Relaxed structures from a DFT study of these cases:
- the F-P pair (F on Cu's site and P on Cu's site) in Cu (Fm-3m); 108-site supercell
- F on Cu's site in Cu (Fm-3m); 108-site supercell
- P on Cu's site in Cu (Fm-3m); 108-site supercell

They can include metastable forms, forms that only their symmetry keeps from distorting, and reference structures, such as a clean host or a free molecule. Many lattices were held, and may come from another functional. Learned potentials proposed many of the starting structures, and made any amorphous part.

A supercell with F in place of Cu and P in place of Cu (106 Cu, 1 F and 1 P atoms), relaxed in r2SCAN:
108
Lattice="0 0 10.7158 10.7158 0 0 0 10.7158 0" pbc="T T T"
Cu 3.555 0.005 0
F 6.756 0.275 0
Cu 1.783 1.786 0
Cu 8.958 1.831 0
Cu 5.298 1.857 0
Cu 0.022 3.586 0
Cu 3.555 3.591 0
Cu 7.139 3.587 0
Cu 8.934 5.336 0
Cu 1.773 5.373 0
Cu 5.359 5.364 0
Cu 3.557 7.127 0
Cu 7.151 7.146 0
Cu 10.698 7.161 0
Cu 1.805 8.928 0
Cu 5.318 8.895 0
P 8.976 8.894 0
Cu 10.711 10.713 0
Cu 1.783 0.001 1.789
Cu 0.005 1.78 1.789
Cu 3.567 1.786 1.792
Cu 7.157 1.816 1.818
Cu 1.785 3.574 1.79
Cu 5.358 3.583 1.795
Cu 8.935 3.572 1.794
Cu 0.003 5.358 1.792
Cu 3.568 5.362 1.79
Cu 7.146 5.363 1.789
Cu 1.781 7.142 1.792
Cu 5.365 7.139 1.79
Cu 8.937 7.132 1.802
Cu 0.008 8.929 1.8
Cu 3.57 8.925 1.793
Cu 7.161 8.917 1.775
Cu 5.33 10.7 1.827
Cu 8.935 10.706 1.769
Cu 0.01 0 3.578
Cu 3.564 0 3.582
Cu 1.788 1.791 3.577
Cu 5.357 1.79 3.573
Cu 8.934 1.775 3.564
Cu 0.002 3.569 3.575
Cu 3.569 3.575 3.574
Cu 7.143 3.582 3.583
Cu 1.787 5.355 3.577
Cu 5.351 5.358 3.577
Cu 8.936 5.353 3.576
Cu 0.003 7.14 3.58
Cu 3.57 7.141 3.575
Cu 7.146 7.133 3.58
Cu 1.787 8.925 3.575
Cu 5.369 8.921 3.566
Cu 8.928 8.933 3.597
Cu 7.149 10.712 3.566
Cu 1.792 0 5.358
Cu 5.357 0.002 5.358
Cu 8.931 0.011 5.358
Cu 0.001 1.787 5.358
Cu 3.573 1.79 5.358
Cu 7.141 1.787 5.358
Cu 1.788 3.572 5.358
Cu 5.352 3.572 5.358
Cu 8.932 3.563 5.358
Cu 0.006 5.35 5.358
Cu 3.568 5.355 5.358
Cu 7.144 5.353 5.358
Cu 1.789 7.138 5.358
Cu 5.355 7.141 5.358
Cu 8.932 7.131 5.358
Cu 0.01 8.929 5.358
Cu 3.577 8.926 5.358
Cu 7.133 8.928 5.358
Cu 0.01 0 7.137
Cu 3.564 0 7.134
Cu 1.788 1.791 7.139
Cu 5.357 1.79 7.143
Cu 0.002 3.569 7.141
Cu 3.569 3.575 7.142
Cu 7.143 3.582 7.133
Cu 1.787 5.355 7.139
Cu 5.351 5.358 7.138
Cu 8.936 5.353 7.14
Cu 0.003 7.14 7.136
Cu 3.57 7.141 7.141
Cu 7.146 7.133 7.136
Cu 1.787 8.925 7.141
Cu 5.369 8.921 7.15
Cu 8.928 8.933 7.118
Cu 7.149 10.712 7.149
Cu 8.934 1.775 7.152
Cu 1.783 0.001 8.927
Cu 0.005 1.78 8.927
Cu 3.567 1.786 8.923
Cu 7.157 1.816 8.898
Cu 1.785 3.574 8.925
Cu 5.358 3.583 8.921
Cu 8.935 3.572 8.921
Cu 0.003 5.358 8.924
Cu 3.568 5.362 8.926
Cu 7.146 5.363 8.927
Cu 1.781 7.142 8.924
Cu 5.365 7.139 8.926
Cu 8.937 7.132 8.914
Cu 0.008 8.929 8.915
Cu 3.57 8.925 8.922
Cu 7.161 8.917 8.941
Cu 5.33 10.7 8.889
Cu 8.935 10.706 8.946

A supercell with F in place of Cu and P in place of Cu (106 Cu, 1 F and 1 P atoms), relaxed in r2SCAN:
108
Lattice="0 0 10.7158 10.7158 0 0 0 10.7158 0" pbc="T T T"
P 3.563 0 0.008
Cu 10.675 0 0.001
Cu 1.782 1.782 0.001
Cu 5.335 1.833 0.009
Cu 8.939 1.799 0.002
Cu 0.01 3.576 0
Cu 3.561 3.611 0
Cu 7.15 3.571 0.001
Cu 1.774 5.358 0
Cu 5.371 5.358 0
Cu 8.934 5.358 -0.001
Cu 0.01 7.139 0
Cu 3.561 7.105 0
Cu 7.15 7.145 0.001
Cu 1.782 8.934 0.001
Cu 5.335 8.883 0.009
Cu 8.939 8.917 0.002
Cu 1.783 0 1.785
Cu 5.337 0 1.824
Cu 8.933 0 1.797
Cu 3.569 1.79 1.791
Cu 7.151 1.808 1.81
Cu 10.713 1.786 1.788
Cu 1.781 3.572 1.79
Cu 5.362 3.575 1.793
Cu 8.931 3.574 1.786
Cu 3.567 5.358 1.801
Cu 7.15 5.358 1.79
Cu 10.713 5.358 1.789
Cu 1.781 7.144 1.79
Cu 5.362 7.141 1.793
Cu 8.931 7.142 1.786
Cu 3.569 8.926 1.791
Cu 7.151 8.908 1.81
Cu 10.713 8.93 1.788
Cu 0.011 0 3.576
Cu 3.562 0 3.609
Cu 7.147 0 3.566
Cu 1.782 1.79 3.571
Cu 5.361 1.79 3.572
Cu 8.933 1.786 3.573
Cu 3.569 3.573 3.573
Cu 7.15 3.586 3.585
Cu 10.713 3.575 3.574
Cu 1.781 5.358 3.577
Cu 5.358 5.358 3.575
Cu 8.935 5.358 3.574
Cu 3.569 7.142 3.573
Cu 7.15 7.13 3.585
Cu 10.713 7.141 3.574
Cu 1.782 8.925 3.571
Cu 5.361 8.926 3.572
Cu 8.933 8.929 3.573
Cu 1.776 0 5.36
Cu 5.372 0 5.357
Cu 8.936 0 5.355
Cu 0 1.79 5.357
Cu 3.569 1.801 5.357
Cu 7.151 1.79 5.356
Cu 1.782 3.577 5.358
Cu 5.359 3.575 5.357
Cu 8.936 3.575 5.357
Cu 0.001 5.358 5.357
Cu 3.569 5.358 5.359
Cu 7.149 5.358 5.359
Cu 1.782 7.139 5.358
Cu 5.359 7.141 5.357
Cu 8.936 7.141 5.357
Cu 0 8.926 5.357
Cu 3.569 8.915 5.357
Cu 7.151 8.926 5.356
Cu 0.011 0 7.139
Cu 3.566 0 7.11
Cu 7.151 0 7.139
Cu 1.785 1.79 7.147
Cu 5.362 1.792 7.14
Cu 8.934 1.785 7.141
Cu 3.569 3.572 7.144
Cu 7.15 3.584 7.13
Cu 10.714 3.575 7.14
Cu 1.781 5.358 7.14
Cu 5.359 5.358 7.14
Cu 8.936 5.358 7.141
Cu 3.569 7.144 7.144
Cu 7.15 7.132 7.13
Cu 10.714 7.141 7.14
Cu 1.785 8.926 7.147
Cu 5.362 8.924 7.14
Cu 8.934 8.931 7.141
Cu 1.784 0 8.933
Cu 5.33 0 8.878
Cu 8.944 0 8.914
Cu 3.571 1.788 8.931
Cu 7.156 1.815 8.904
Cu 10.714 1.787 8.93
Cu 1.782 3.569 8.926
Cu 5.361 3.575 8.925
Cu 8.934 3.573 8.93
Cu 3.567 5.358 8.914
Cu 7.151 5.358 8.925
Cu 10.714 5.358 8.926
Cu 1.782 7.147 8.926
Cu 5.361 7.141 8.925
Cu 8.934 7.142 8.93
Cu 3.571 8.928 8.931
Cu 7.156 8.901 8.904
Cu 10.714 8.929 8.93
F 6.781 0 10.592

A supercell with F in place of Cu and P in place of Cu (106 Cu, 1 F and 1 P atoms), relaxed in r2SCAN:
108
Lattice="0 0 10.7158 10.7158 0 0 0 10.7158 0" pbc="T T T"
Cu 1.781 1.786 0.003
Cu 5.309 1.831 0.03
Cu 8.965 1.804 0.018
Cu 0.012 3.586 0.006
Cu 3.559 3.588 0.008
Cu 7.15 3.583 0.005
Cu 1.785 5.36 0.005
Cu 5.361 5.358 0.003
Cu 8.932 5.367 0.004
Cu 0.004 7.139 0.005
Cu 3.563 7.134 0.015
Cu 7.149 7.151 0.003
Cu 1.781 8.927 0.006
Cu 5.343 8.902 0.01
Cu 8.934 8.927 0.001
Cu 3.557 10.709 0.007
Cu 10.714 10.711 0.005
Cu 0.002 1.785 1.788
Cu 3.567 1.783 1.82
Cu 7.153 1.804 1.812
Cu 1.781 3.577 1.791
Cu 5.364 3.579 1.794
Cu 8.931 3.577 1.789
Cu 3.569 5.361 1.792
Cu 7.148 5.363 1.793
Cu 10.711 5.366 1.792
Cu 1.782 7.148 1.792
Cu 5.366 7.141 1.792
Cu 8.924 7.151 1.786
Cu 3.579 8.928 1.787
Cu 7.147 8.925 1.791
Cu 10.704 8.93 1.786
Cu 1.781 10.71 1.788
Cu 5.343 10.706 1.814
Cu 8.934 10.714 1.789
Cu 1.773 1.787 3.572
Cu 5.369 1.786 3.572
Cu 8.933 1.783 3.571
Cu 3.567 3.585 3.574
Cu 7.15 3.582 3.585
Cu 10.713 3.578 3.571
Cu 1.781 5.363 3.575
Cu 5.358 5.358 3.577
Cu 8.93 5.363 3.571
Cu 3.571 7.141 3.574
Cu 7.145 7.134 3.582
Cu 10.71 7.147 3.569
Cu 1.782 8.924 3.568
Cu 5.366 8.923 3.575
Cu 8.924 8.93 3.565
Cu 0.004 10.711 3.576
Cu 3.563 10.701 3.582
Cu 7.149 10.712 3.565
Cu 3.569 1.787 5.329
Cu 10.711 8.924 5.349
Cu 8.932 10.712 5.349
Cu 0.005 1.786 5.354
Cu 7.145 1.786 5.358
Cu 1.783 3.576 5.358
Cu 5.354 3.571 5.362
Cu 8.937 3.575 5.355
Cu 3.568 5.354 5.362
Cu 7.147 5.356 5.36
Cu 10.714 5.363 5.353
Cu 1.781 7.141 5.352
Cu 5.358 7.139 5.358
Cu 8.93 7.144 5.353
Cu 3.569 8.924 5.355
Cu 7.148 8.923 5.353
Cu 1.785 10.71 5.355
Cu 5.361 10.713 5.358
Cu 1.786 1.785 7.14
Cu 5.361 1.783 7.144
Cu 8.941 1.784 7.124
Cu 0.008 3.576 7.14
Cu 3.568 3.569 7.147
Cu 7.145 3.58 7.136
Cu 1.783 5.357 7.14
Cu 5.354 5.354 7.145
Cu 8.937 5.361 7.141
Cu 3.567 7.142 7.131
Cu 7.15 7.131 7.133
Cu 10.713 7.145 7.138
Cu 1.781 8.925 7.139
Cu 5.364 8.922 7.136
Cu 8.931 8.927 7.138
Cu 0.012 10.71 7.13
Cu 3.559 10.708 7.128
Cu 7.15 10.711 7.133
P 3.568 1.778 8.938
Cu 7.204 1.825 8.891
Cu 10.69 1.79 8.926
Cu 1.786 3.576 8.931
Cu 5.361 3.572 8.932
Cu 8.941 3.592 8.932
Cu 0.005 5.362 8.93
Cu 3.569 5.387 8.929
Cu 7.145 5.358 8.93
Cu 1.773 7.144 8.929
Cu 5.369 7.144 8.93
Cu 8.933 7.145 8.933
Cu 0.002 8.928 8.931
Cu 3.567 8.896 8.933
Cu 7.153 8.903 8.912
Cu 1.781 10.713 8.93
Cu 5.309 10.686 8.885
Cu 8.965 10.698 8.912
F 6.876 0.273 10.443
